Relaxed crystal structures

CsC2N2I3 (Pmmn), relaxed in r2SCAN+rVV10:
{"group": "Pmmn", "origin": 2, "cell": {"a": 6.673, "b": 16.208, "c": 4.484}, "sites": [["Cs", "2a", 0.25, 0.25, 0.1535], ["C", "4e", 0.25, 0.0389, 0.7205], ["N", "4e", 0.25, 0.1044, 0.6157], ["I", "2b", 0.25, 0.75, 0.275], ["I", "4e", 0.25, 0.5745, 0.9209]]}

CsCN (R3m), relaxed in r2SCAN+rVV10:
{"group": "R3m", "cell": {"a": 5.68, "c": 7.835}, "sites": [["Cs", "3a", 0, 0, 0], ["C", "3a", 0, 0, 0.4379], ["N", "3a", 0, 0, 0.5874]]}

CsC2N3 (Imm2), relaxed in r2SCAN+rVV10:
{"group": "Imm2", "cell": {"a": 4.397, "b": 8.683, "c": 7.085}, "sites": [["Cs", "2a", 0, 0, 0.543], ["N", "2a", 0, 0, -0.0142], ["C", "4d", 0, 0.131, 0.0733], ["N", "4d", 0, 0.254, 0.1418]]}

CsY(CN2)2 (R-3m), relaxed in r2SCAN+rVV10:
{"group": "R-3m", "cell": {"a": 3.741, "c": 34.143}, "sites": [["Y", "3a", 0, 0, 0], ["Cs", "3b", 0, 0, 0.5], ["N", "6c", 0, 0, 0.3014], ["C", "6c", 0, 0, 0.2636], ["N", "6c", 0, 0, 0.229]]}

CsAl(CN2)2 (I-42d), relaxed in r2SCAN+rVV10:
{"group": "I-42d", "cell": {"a": 6.362, "c": 16.143}, "sites": [["Al", "4a", 0, 0, 0], ["Cs", "4b", 0, 0, 0.5], ["C", "8d", 0.1827, 0.25, 0.125], ["N", "16e", 0.1945, 0.1309, 0.0661]]}

CsBC2N4 (I-42d), relaxed in r2SCAN+rVV10:
{"group": "I-42d", "cell": {"a": 5.945, "c": 16.015}, "sites": [["B", "4a", 0, 0, 0], ["Cs", "4b", 0, 0, 0.5], ["C", "8d", 0.0963, 0.25, 0.125], ["N", "16e", 0.1125, 0.1826, 0.0535]]}

CsAl(CN2)2 (I4/mcm), relaxed in r2SCAN+rVV10:
{"group": "I4/mcm", "cell": {"a": 7.847, "c": 9.323}, "sites": [["Cs", "4a", 0, 0, 0.25], ["Al", "4b", 0, 0.5, 0.25], ["C", "8h", 0.1309, 0.6309, 0], ["N", "16l", 0.1331, 0.6331, 0.131]]}

CsGa(CN2)2 (I4/mcm), relaxed in r2SCAN+rVV10:
{"group": "I4/mcm", "cell": {"a": 7.852, "c": 9.384}, "sites": [["Cs", "4a", 0, 0, 0.25], ["Ga", "4b", 0, 0.5, 0.25], ["C", "8h", 0.1329, 0.6329, 0], ["N", "16l", 0.1376, 0.6376, 0.1302]]}

CsAu(CN)2 (R-3m), relaxed in r2SCAN+rVV10:
{"group": "R-3m", "cell": {"a": 4.561, "c": 29.034}, "sites": [["Au", "3a", 0, 0, 0], ["Cs", "3b", 0, 0, 0.5], ["C", "6c", 0, 0, 0.0677], ["N", "6c", 0, 0, 0.1078]]}
